Relaxed structures: In0.125Al0.4375Ga0.4375N/Al0.125Ga0.875N on Al0.625Ga0.375N(0001)

Each layer is strained to the substrate's lattice, and an alloy is one quasirandom cell.

Bulk In0.125Al0.4375Ga0.4375N, strained in its (0001) plane (7 Al, 7 Ga, 2 In and 16 N atoms), relaxed in r2SCAN+rVV10:
32
Lattice="6.264 0 0 -3.132 5.4248 0 0 0 10.4376" pbc="T T T"
N 3.027 3.541 0.527
N 4.7 0.929 0.612
N 1.559 1.038 0.576
N 0.096 3.536 0.587
Al -0.005 1.816 1.241
Al 3.131 1.822 1.209
In -1.578 4.51 1.314
Ga 1.567 4.515 1.293
N -0.085 1.91 3.14
N 3.224 1.875 3.097
N 1.531 4.5 3.273
N -1.535 4.406 3.41
Ga 4.698 0.926 3.873
Al 0.009 3.596 3.943
In 1.572 0.959 3.977
Ga 3.118 3.596 3.955
N 4.697 0.867 5.857
N 0.045 3.614 5.863
N 3.095 3.613 5.919
N 1.572 0.903 6.07
Al 1.565 4.521 6.526
Ga -0.025 1.807 6.589
Ga 3.163 1.803 6.61
Ga -1.558 4.486 6.579
N 1.599 4.555 8.427
N -0.017 1.768 8.525
N -1.598 4.532 8.545
N 3.148 1.804 8.554
Al 1.564 0.92 9.121
Al 4.699 0.893 9.143
Ga 0.025 3.617 9.112
Al 3.108 3.616 9.101

Bulk Al0.125Ga0.875N, strained in its (0001) plane (Al0.125Ga0.875N), relaxed in r2SCAN+rVV10:
{"group": "Cm", "cell": {"a": 10.85, "b": 6.264, "c": 10.379, "beta": 90.0}, "sites": [["Al", "2a", 0.1673, 0.5, 0.6265], ["Al", "2a", 0.3331, 0.5, 0.8741], ["Ga", "2a", 0.1665, 0, 0.6246], ["Ga", "2a", 0.1665, 0, 0.1248], ["Ga", "2a", 0.167, 0.5, 0.1234], ["Ga", "2a", 0.3326, 0.5, 0.3755], ["Ga", "2a", 0.3335, 0, 0.8748], ["Ga", "2a", 0.3336, 0, 0.3746], ["Ga", "4b", 0.0834, 0.2506, 0.8737], ["Ga", "4b", 0.0837, 0.2515, 0.3757], ["Ga", "4b", 0.4163, 0.2512, 0.6257], ["Ga", "4b", 0.4167, 0.2507, 0.1236], ["N", "2a", 0.1664, 0, 0.9375], ["N", "2a", 0.1667, 0, 0.4374], ["N", "2a", 0.167, 0.5, 0.444], ["N", "2a", 0.1704, 0.5, 0.9359], ["N", "2a", 0.3296, 0.5, 0.6914], ["N", "2a", 0.3331, 0.5, 0.1884], ["N", "2a", 0.3332, 0, 0.6879], ["N", "2a", 0.3337, 0, 0.1869], ["N", "4b", 0.0833, 0.2509, 0.1879], ["N", "4b", 0.0851, 0.2554, 0.6859], ["N", "4b", 0.415, 0.256, 0.9354], ["N", "4b", 0.4166, 0.2503, 0.4383]]}

A superlattice of the two layers (14 Al, 30 Ga, 4 In and 48 N atoms), relaxed in r2SCAN:
96
Lattice="6.264 0 0 -3.132 5.4248 0 0 0 31.2252" pbc="T T T"
N 0.094 3.529 0.519
N 1.562 1.047 0.644
N 3.037 3.54 0.593
N 4.703 0.942 0.665
Al -0.004 1.837 1.262
Al 3.137 1.825 1.255
In -1.552 4.505 1.326
Ga 1.553 4.511 1.29
N 3.224 1.878 3.13
N -0.088 1.927 3.155
N 1.523 4.504 3.276
N -1.532 4.412 3.421
Ga 4.7 0.928 3.885
In 1.565 0.964 3.983
Al 0.008 3.606 3.963
Ga 3.116 3.606 3.959
N 4.7 0.87 5.864
N 0.047 3.62 5.875
N 3.095 3.62 5.921
N 1.574 0.908 6.074
Al 1.567 4.526 6.53
Ga -0.023 1.812 6.591
Ga 3.164 1.81 6.609
Ga -1.559 4.492 6.581
N 1.601 4.558 8.426
N -0.017 1.772 8.522
N 3.15 1.809 8.549
N -1.598 4.536 8.543
Al 1.566 0.925 9.113
Al 4.699 0.896 9.135
Ga 0.026 3.621 9.106
Al 3.108 3.619 9.097
N 4.7 0.932 11.036
N 1.561 1.042 10.999
N 0.097 3.539 11.014
N 3.028 3.542 10.957
Al 3.132 1.822 11.634
Al -0.004 1.817 11.659
In -1.577 4.516 11.732
Ga 1.567 4.519 11.716
N -0.084 1.905 13.548
N 3.223 1.866 13.521
N 1.53 4.501 13.696
N -1.532 4.411 13.823
Ga 4.703 0.926 14.296
Al 0.008 3.588 14.349
In 1.567 0.96 14.402
Ga 3.121 3.595 14.356
N 4.738 0.917 16.286
N 0.014 3.542 16.256
N 3.124 3.589 16.305
N 1.533 0.91 16.502
Ga 1.556 4.506 16.946
Al -0.016 1.808 16.994
Ga 3.157 1.796 17.004
Ga -1.553 4.473 16.971
N -0.018 1.846 18.881
N 3.141 1.801 18.928
N -1.533 4.477 18.922
N 1.526 4.492 18.904
Ga 1.553 0.894 19.527
Al -0.002 3.602 19.546
Ga 4.704 0.891 19.564
Ga 3.126 3.613 19.562
N 0.001 3.61 21.432
N 1.561 0.898 21.476
N 4.699 0.895 21.5
N 3.128 3.613 21.501
Ga 0.002 1.811 22.135
Ga 3.126 1.799 22.144
Ga -1.559 4.514 22.134
Ga 1.554 4.51 22.146
N 0.001 1.813 24.075
N 3.128 1.806 24.089
N -1.562 4.522 24.08
N 1.559 4.519 24.089
Ga 1.56 0.904 24.748
Ga 4.701 0.907 24.74
Ga 3.133 3.619 24.737
Ga -0.004 3.614 24.754
N 1.528 0.927 26.699
N 4.735 0.931 26.687
N -0.004 3.583 26.699
N 3.135 3.626 26.68
Al -0.003 1.814 27.327
Ga 3.134 1.81 27.322
Ga 1.563 4.533 27.327
Ga -1.563 4.53 27.353
N -0.005 1.849 29.214
N 3.137 1.81 29.256
N -1.533 4.515 29.311
N 1.53 4.522 29.267
Ga 1.557 0.935 29.92
Ga 4.707 0.915 29.923
Al 0.015 3.608 29.881
Ga 3.113 3.622 29.9

A superlattice of the two layers (12 Al, 33 Ga, 3 In and 48 N atoms), relaxed in r2SCAN:
96
Lattice="6.264 0 0 -3.132 5.4248 0 0 0 31.2252" pbc="T T T"
N -0.086 1.91 0.63
N 3.23 1.868 0.605
N -1.522 4.396 0.622
N 1.53 4.501 0.679
Ga 4.703 0.912 1.319
Al -0.003 3.618 1.325
Ga 3.144 3.622 1.322
In 1.569 0.905 1.359
N 0.029 3.643 3.247
N 4.698 0.875 3.28
N 3.104 3.641 3.294
N 1.57 0.91 3.455
Al 1.563 4.53 3.915
Ga -0.023 1.827 3.97
Ga 3.157 1.824 3.988
Ga -1.563 4.505 3.991
N 1.596 4.559 5.815
N -0.019 1.78 5.907
N 3.143 1.816 5.934
N -1.603 4.543 5.947
Al 1.561 0.934 6.508
Al 4.695 0.903 6.519
Ga 0.022 3.624 6.503
Al 3.103 3.623 6.491
N 4.695 0.938 8.425
N 1.555 1.047 8.398
N 0.091 3.543 8.411
N 3.022 3.545 8.35
Al 3.128 1.827 9.031
Al -0.011 1.821 9.059
In -1.584 4.518 9.129
Ga 1.563 4.524 9.108
N 3.221 1.874 10.92
N -0.092 1.909 10.954
N 1.527 4.504 11.085
N -1.539 4.409 11.222
Ga 4.696 0.925 11.697
Al 0.006 3.597 11.748
In 1.564 0.961 11.792
Ga 3.113 3.599 11.766
N 4.7 0.86 13.687
N 0.047 3.609 13.657
N 3.09 3.613 13.729
N 1.566 0.896 13.885
Al 1.557 4.508 14.341
Ga -0.022 1.814 14.408
Ga 3.157 1.803 14.41
Ga -1.554 4.475 14.376
N -0.01 1.842 16.349
N 3.146 1.802 16.337
N -1.529 4.475 16.33
N 1.528 4.492 16.251
Ga 1.566 0.887 16.95
Ga 4.701 0.879 16.973
Al 0.01 3.613 16.955
Ga 3.122 3.617 16.962
N 0.011 3.613 18.845
N 1.57 0.894 18.896
N 4.702 0.889 18.911
N 3.131 3.612 18.907
Ga 0.007 1.809 19.543
Ga -1.553 4.509 19.549
Ga 3.134 1.798 19.56
Ga 1.563 4.508 19.568
N 0.004 1.805 21.487
N 3.135 1.8 21.507
N -1.557 4.515 21.497
N 1.566 4.514 21.511
Ga 1.564 0.899 22.164
Ga 4.707 0.902 22.166
Ga 0.002 3.606 22.169
Ga 3.139 3.612 22.157
N 1.531 0.92 24.116
N 4.738 0.922 24.117
N 0 3.572 24.113
N 3.137 3.616 24.097
Ga 3.133 1.803 24.748
Ga 1.565 4.518 24.749
Al 0.003 1.808 24.752
Ga -1.56 4.519 24.76
N 0.002 1.848 26.645
N 3.131 1.808 26.687
N -1.532 4.505 26.706
N 1.532 4.502 26.691
Ga 1.557 0.909 27.341
Ga 4.708 0.903 27.324
Al 0.003 3.611 27.31
Ga 3.128 3.623 27.331
N 0.007 3.618 29.196
N 1.562 0.905 29.296
N 4.705 0.897 29.263
N 3.127 3.628 29.268
Ga -0.013 1.831 29.923
Ga 3.149 1.82 29.91
Ga -1.552 4.5 29.914
Ga 1.554 4.515 29.935
